Relaxed point defects in Zn4SeS3 (P-43m)

Each is one defect in a periodic cell, named by the atoms that it adds and removes. Nearby atoms may have rearranged, and its site needn't be the most stable one. Unless it was free, the lattice is the bulk crystal's, which may come from another functional.

P in place of one S atom (PS23Se8Zn32, charge +1), relaxed in r2SCAN+rVV10:
64
Lattice="10.8733 0 0 0 10.8733 0 0 0 10.8733" pbc="T T T"
S 2.689 8.168 0.036
Se 10.679 0.501 0.5
Zn 9.436 3.951 1.302
Zn 6.793 1.39 1.39
Zn 4.137 4.09 1.373
Zn 1.305 6.843 1.391
Zn 6.915 6.832 1.384
Zn 4.119 9.442 1.389
Zn 1.901 1.55 1.55
Zn 9.392 9.528 1.497
P 10.678 2.205 2.205
S 5.437 2.73 2.728
S 8.203 5.391 2.685
S 2.724 5.452 2.654
S 5.453 8.082 2.704
S 10.859 8.19 2.724
S 2.863 10.796 2.784
S 7.968 10.801 2.781
Zn 9.435 1.303 3.95
Zn 6.865 4.04 4.039
Zn 4.047 6.824 4.038
Zn 9.466 6.832 4.008
Zn 4.138 1.374 4.09
Zn 6.744 9.388 4.113
Zn 1.397 9.484 4.062
Zn 1.687 4.249 4.249
S 8.203 2.686 5.391
Se 5.436 5.418 5.418
Se 10.854 5.401 5.4
S 2.716 8.135 5.439
S 8.163 8.122 5.449
Se 10.858 10.867 5.42
S 2.724 2.655 5.451
Se 5.459 10.851 5.518
Zn 1.305 1.392 6.842
Zn 6.916 1.385 6.832
Zn 4.047 4.038 6.824
Zn 9.466 4.009 6.831
Zn 1.373 6.817 6.817
Zn 6.805 6.826 6.826
Zn 4.017 9.472 6.847
Zn 9.474 9.489 6.81
S 5.452 2.704 8.081
S 2.716 5.439 8.135
S 8.163 5.449 8.122
S 2.689 0.036 8.167
S 10.859 2.724 8.189
S 5.428 8.158 8.158
S 10.863 8.167 8.167
S 8.219 10.87 8.196
Zn 1.574 9.321 9.32
Zn 4.12 1.389 9.442
Zn 6.743 4.113 9.387
Zn 9.392 1.498 9.528
Zn 1.397 4.063 9.483
Zn 4.017 6.848 9.472
Zn 9.474 6.81 9.488
Zn 6.853 9.469 9.468
S 2.863 2.784 10.795
S 7.968 2.782 10.801
Se 5.445 10.847 10.847
Se 10.858 5.42 10.866
Se 5.458 5.518 10.851
S 8.219 8.196 10.869

P in place of one S atom (PS23Se8Zn32, charge +3, atomic moments summing to 1.3 μB), loosely relaxed in r2SCAN+rVV10:
64
Lattice="10.8733 0 0 0 10.8733 0 0 0 10.8733" pbc="T T T"
Se 5.41 0.041 0.03
Se 0.038 5.417 0.021
Zn 1.416 1.436 0.858
Zn 9.144 4.32 1.097
Zn 4.318 9.146 1.097
Zn 4.087 4.084 1.375
Zn 6.853 6.83 1.393
Zn 9.455 9.45 1.385
Zn 6.813 1.394 1.462
Zn 1.386 6.82 1.463
S 5.419 2.739 2.713
S 2.745 5.42 2.711
S 5.455 8.127 2.739
S 10.872 8.178 2.71
S 8.166 10.853 2.703
S 8.145 5.442 2.756
S 2.164 0.576 3.002
P 0.64 2.071 3.097
Zn 9.506 6.853 4.046
Zn 6.855 9.476 4.049
Zn 9.465 1.257 4.098
Zn 4.058 1.563 4.147
Zn 1.56 4.039 4.12
Zn 6.815 4.021 4.057
Zn 4.042 6.809 4.059
Zn 1.244 9.467 4.146
S 8.195 2.692 5.375
Se 0.02 5.386 5.359
Se 5.463 5.452 5.437
S 8.152 8.139 5.429
S 2.718 8.189 5.367
Se 5.391 10.859 5.353
S 2.78 2.784 5.627
Se 10.817 10.839 5.624
Zn 6.815 1.371 6.747
Zn 1.394 6.849 6.749
Zn 9.481 4.04 6.798
Zn 4.051 9.467 6.807
Zn 1.416 1.405 6.916
Zn 4.118 4.145 6.932
Zn 6.844 6.834 6.857
Zn 9.372 9.411 6.931
S 8.076 0.002 8.145
S 5.491 2.71 8.114
S 8.176 5.418 8.141
S 2.704 5.512 8.124
S -0.001 8.111 8.127
S 5.434 8.166 8.143
S 10.855 2.736 8.151
S 2.749 10.844 8.151
Zn 4.089 1.388 9.388
Zn 9.44 1.394 9.399
Zn 6.834 4.038 9.45
Zn 1.389 4.094 9.385
Zn 1.401 9.449 9.408
Zn 4.044 6.842 9.457
Zn 9.487 6.809 9.472
Zn 6.797 9.486 9.497
S 2.819 2.823 10.724
Se 5.465 5.46 10.839
S 8.153 8.143 10.847
Se 10.802 10.812 10.77
S 8.123 2.661 10.863
S 2.662 8.121 10.864

P in place of one S atom (PS23Se8Zn32, charge +2, atomic moments summing to 0.6 μB), loosely relaxed in r2SCAN+rVV10:
64
Lattice="10.8733 0 0 0 10.8733 0 0 0 10.8733" pbc="T T T"
Se 5.4 0.04 0.027
S 8.125 2.652 0.002
Se 0.043 5.419 0.028
Zn 1.413 1.419 0.863
Zn 9.156 4.309 1.101
Zn 4.315 9.144 1.101
Zn 4.079 4.087 1.383
Zn 6.847 6.828 1.389
Zn 9.45 9.452 1.387
Zn 6.799 1.386 1.469
Zn 1.389 6.82 1.478
S 5.415 2.74 2.724
S 2.75 5.428 2.721
S 5.452 8.124 2.743
S 10.87 8.186 2.718
S 8.144 10.835 2.703
S 8.146 5.444 2.753
S 2.156 0.604 3.008
P 0.61 2.106 3.064
Zn 9.479 1.259 4.044
Zn 1.54 4.001 4.088
Zn 6.817 4.026 4.066
Zn 4.035 6.809 4.064
Zn 9.507 6.847 4.056
Zn 1.245 9.489 4.148
Zn 6.844 9.471 4.057
Zn 4.038 1.569 4.162
S 8.205 2.687 5.363
Se 0.02 5.38 5.361
Se 5.468 5.458 5.447
S 8.157 8.142 5.435
S 2.715 8.199 5.374
Se 5.39 10.867 5.36
S 2.793 2.8 5.641
Se 10.815 10.856 5.619
Zn 6.829 1.377 6.735
Zn 1.387 6.827 6.733
Zn 9.48 4.038 6.79
Zn 4.052 9.472 6.804
Zn 1.419 1.421 6.898
Zn 4.134 4.131 6.936
Zn 6.846 6.836 6.856
Zn 9.389 9.421 6.924
S 8.078 0.002 8.147
S 5.513 2.704 8.127
S 8.181 5.418 8.143
S 2.711 5.509 8.125
S 0.006 8.101 8.124
S 2.741 10.849 8.147
S 10.855 2.736 8.156
S 5.434 8.167 8.151
Zn 4.085 1.392 9.382
Zn 9.441 1.393 9.401
Zn 1.391 4.095 9.384
Zn 1.403 9.442 9.4
Zn 6.846 4.037 9.455
Zn 4.044 6.835 9.454
Zn 9.492 6.808 9.471
Zn 6.799 9.489 9.494
S 2.812 2.817 10.728
Se 5.465 5.452 10.843
S 8.154 8.141 10.848
Se 10.805 10.798 10.761
S 2.663 8.117 10.866

P in place of one S atom (PS47Se16Zn64, charge -1), relaxed in r2SCAN+rVV10:
128
Lattice="10.8733 10.8733 0 10.8733 0 -10.8733 0 10.8733 -10.8733" pbc="T T T"
Zn 17.7 17.705 -20.356
Zn 20.352 20.373 -20.354
Zn 12.222 12.311 -20.309
Zn 14.886 14.916 -20.35
S 10.872 8.158 -19.03
S 16.301 13.592 -19.03
S 19.015 21.728 -19.02
Zn 12.266 9.501 -17.703
Zn 9.522 12.307 -17.746
Zn 14.885 12.269 -17.704
Zn 12.224 14.873 -17.745
Zn 17.696 14.913 -17.705
Zn 14.914 17.705 -17.708
Zn 20.355 17.71 -17.704
Zn 17.704 20.35 -17.709
Se 10.859 10.859 -16.296
Se 16.304 10.877 -16.315
S 8.144 13.58 -16.296
S 13.602 13.603 -16.294
Se 10.887 16.322 -16.297
Se 16.311 16.312 -16.309
S 19.025 19.025 -16.31
Zn 12.272 6.833 -14.913
Zn 9.483 9.476 -14.911
Zn 14.915 9.481 -14.917
Zn 6.832 12.274 -14.913
Zn 12.266 12.266 -14.937
Zn 17.699 12.262 -14.913
Zn 9.48 14.917 -14.937
Zn 14.915 14.91 -14.913
Zn 20.355 14.914 -14.909
Zn 12.262 17.707 -14.912
Zn 17.704 17.703 -14.915
Zn 14.914 20.355 -14.915
S 10.873 2.719 -13.59
S 5.436 8.156 -13.592
S 10.878 8.155 -13.593
S 8.152 10.873 -13.589
S 13.591 10.873 -13.594
S 10.873 13.592 -13.596
S 16.309 13.589 -13.593
S 13.593 16.311 -13.589
S 19.026 16.311 -13.595
Zn 9.484 6.833 -12.268
Zn 14.916 6.829 -12.266
Zn 6.832 9.481 -12.264
Zn 12.272 9.477 -12.269
Zn 17.704 9.479 -12.266
Zn 4.041 12.275 -12.266
Zn 9.482 12.269 -12.272
Zn 14.918 12.262 -12.269
Zn 6.827 14.92 -12.269
Zn 12.265 14.913 -12.272
Zn 17.705 14.908 -12.268
Zn 9.474 17.705 -12.268
Zn 14.915 17.702 -12.263
Zn 12.262 20.35 -12.269
Zn 12.267 4.044 -12.245
Zn 20.353 12.265 -12.245
Se 5.436 5.438 -10.875
Se 16.306 5.433 -10.872
Se 10.862 5.451 -10.888
S 8.153 8.158 -10.874
S 13.592 8.156 -10.876
Se 5.437 10.873 -10.875
Se 10.874 10.873 -10.875
Se 16.313 10.875 -10.873
S 2.728 13.583 -10.89
S 8.153 13.592 -10.875
S 13.593 13.591 -10.875
S 19.016 13.6 -10.892
Se 10.872 16.31 -10.875
S 13.593 19.026 -10.875
Se 10.885 21.733 -10.887
Zn 6.832 6.831 -9.469
Zn 12.267 6.81 -9.48
Zn 4.041 9.479 -9.469
Zn 9.482 9.473 -9.476
Zn 14.919 9.478 -9.484
Zn 6.822 12.27 -9.475
Zn 12.269 12.266 -9.48
Zn 17.732 12.267 -9.478
Zn 9.477 14.917 -9.48
Zn 14.925 14.913 -9.476
Zn 12.265 17.71 -9.476
Zn 9.522 4 -9.438
S 5.445 2.718 -8.156
P 10.871 2.719 -8.154
S 2.72 5.437 -8.157
S 8.146 5.451 -8.166
S 5.436 8.155 -8.154
S 10.873 8.151 -8.156
S 16.309 8.155 -8.159
S 2.728 10.859 -8.167
S 8.154 10.873 -8.156
S 13.593 10.873 -8.157
S 10.873 13.592 -8.156
S 8.153 16.31 -8.156
S 13.602 5.454 -8.146
Zn 6.862 4.041 -6.831
Zn 4.046 6.833 -6.825
Zn 9.48 6.808 -6.828
Zn 6.827 9.477 -6.825
Zn 12.265 9.473 -6.832
Zn 9.477 12.265 -6.827
Zn 14.924 12.27 -6.832
Zn 12.27 14.917 -6.828
S 2.72 2.718 -5.438
Se 0.001 5.437 -5.438
Se 5.441 5.433 -5.441
S 2.718 8.156 -5.439
S 8.154 8.155 -5.439
S 13.593 8.159 -5.436
Se 10.873 10.873 -5.437
Se 16.308 10.872 -5.436
S 8.153 13.592 -5.437
Zn 4.046 4.048 -4.04
Zn 6.832 6.829 -4.044
Zn 9.474 9.477 -4.04
Zn 12.264 12.27 -4.035
S 5.436 2.72 -2.72
S 2.718 5.437 -2.72
S 8.154 5.436 -2.72
S 5.437 8.155 -2.721
S 10.868 8.155 -2.719
S 8.153 10.873 -2.72
S 13.593 10.873 -2.722
S 8.153 8.154 -0.002

P in place of one S atom (PS47Se16Zn64, atomic moments summing to 0.6 μB), relaxed in r2SCAN+rVV10:
128
Lattice="10.8733 10.8733 0 10.8733 0 -10.8733 0 10.8733 -10.8733" pbc="T T T"
Zn 12.272 12.302 -20.357
Zn 17.706 17.702 -20.355
Zn 20.365 20.364 -20.364
Zn 14.903 14.91 -20.349
P 10.918 13.601 -19.049
S 13.593 16.297 -19.004
Zn 12.274 9.499 -17.727
Zn 9.419 12.336 -17.705
Zn 14.905 12.263 -17.704
Zn 12.263 14.858 -17.67
Zn 17.704 14.911 -17.705
Zn 14.92 17.701 -17.696
Zn 20.362 17.701 -17.711
Zn 17.709 20.359 -17.709
Se 10.867 10.919 -16.353
S 8.168 8.166 -16.322
S 13.577 8.168 -16.317
S 13.63 13.593 -16.274
Se 10.889 16.317 -16.299
Se 16.323 16.313 -16.306
S 13.596 19.029 -16.31
Zn 12.268 6.831 -14.92
Zn 9.486 9.494 -14.926
Zn 14.913 9.482 -14.919
Zn 6.825 12.266 -14.904
Zn 12.273 12.278 -14.922
Zn 17.704 12.263 -14.915
Zn 9.487 14.936 -14.913
Zn 14.932 14.924 -14.897
Zn 20.359 14.908 -14.913
Zn 12.27 17.709 -14.907
Zn 17.721 17.711 -14.917
Zn 14.925 20.349 -14.916
S 8.163 5.438 -13.595
S 13.579 5.437 -13.586
S 5.45 8.156 -13.593
S 10.871 8.156 -13.593
S 16.301 8.154 -13.593
S 8.165 10.879 -13.596
S 13.58 10.868 -13.595
S 10.875 13.597 -13.597
S 16.312 13.587 -13.591
S 13.598 16.317 -13.588
S 13.599 21.739 -13.601
Zn 12.27 4.028 -12.253
Zn 9.485 6.815 -12.25
Zn 14.912 6.827 -12.264
Zn 6.847 9.476 -12.264
Zn 12.268 9.477 -12.26
Zn 17.701 9.476 -12.27
Zn 4.06 12.255 -12.283
Zn 9.487 12.277 -12.265
Zn 14.909 12.265 -12.273
Zn 20.357 12.253 -12.261
Zn 6.83 14.918 -12.263
Zn 12.27 14.919 -12.27
Zn 17.693 14.921 -12.283
Zn 9.479 17.708 -12.266
Zn 14.922 17.708 -12.264
Zn 12.271 20.347 -12.273
Se 5.438 5.439 -10.876
Se 16.303 5.436 -10.869
S 13.575 8.137 -10.865
S 2.723 8.156 -10.877
S 8.164 8.15 -10.869
S 19.027 8.16 -10.873
Se 5.45 10.869 -10.879
Se 10.873 10.875 -10.874
Se 16.294 10.863 -10.881
S 2.752 13.579 -10.906
S 8.155 13.593 -10.875
S 13.59 13.592 -10.878
S 18.993 13.58 -10.909
Se 10.873 16.311 -10.878
Se 10.891 21.739 -10.888
Se 10.858 5.392 -10.835
Zn 6.826 6.834 -9.475
Zn 12.264 6.805 -9.455
Zn 4.052 9.474 -9.479
Zn 9.485 9.479 -9.47
Zn 14.905 9.473 -9.48
Zn 6.83 12.269 -9.476
Zn 12.268 12.268 -9.478
Zn 17.683 12.268 -9.495
Zn 9.482 14.917 -9.479
Zn 14.913 14.919 -9.482
Zn 12.269 17.706 -9.483
Zn 9.417 3.959 -9.444
S 8.154 0.018 -8.172
S 2.718 5.44 -8.157
S 8.139 5.44 -8.157
S 5.438 8.153 -8.153
S 16.311 8.157 -8.159
S 2.736 10.868 -8.177
S 8.155 10.873 -8.155
S 13.59 10.872 -8.155
S 5.433 13.59 -8.155
S 10.873 13.592 -8.156
S 16.303 13.593 -8.158
S 8.155 16.31 -8.157
S 10.875 19.031 -8.162
S 10.874 8.151 -8.15
Zn 6.811 4.059 -6.83
Zn 4.035 6.839 -6.829
Zn 9.484 6.813 -6.825
Zn 6.833 9.475 -6.827
Zn 12.267 9.477 -6.826
Zn 9.48 12.266 -6.828
Zn 14.914 12.267 -6.828
Zn 12.27 14.915 -6.831
Se 5.444 0.002 -5.441
S 2.717 2.717 -5.436
S 8.125 2.75 -5.416
Se 5.42 5.447 -5.432
S 8.155 8.148 -5.44
Se 5.438 10.871 -5.44
Se 10.871 10.872 -5.434
S 8.155 13.591 -5.436
Se 10.873 16.308 -5.438
Zn 4.035 4.045 -4.036
Zn 6.828 6.833 -4.041
Zn 9.477 9.473 -4.042
Zn 12.268 12.264 -4.037
S 0.001 2.713 -2.714
S 5.44 2.724 -2.723
S 8.149 5.444 -2.713
S 10.872 8.155 -2.719
S 8.152 10.867 -2.722
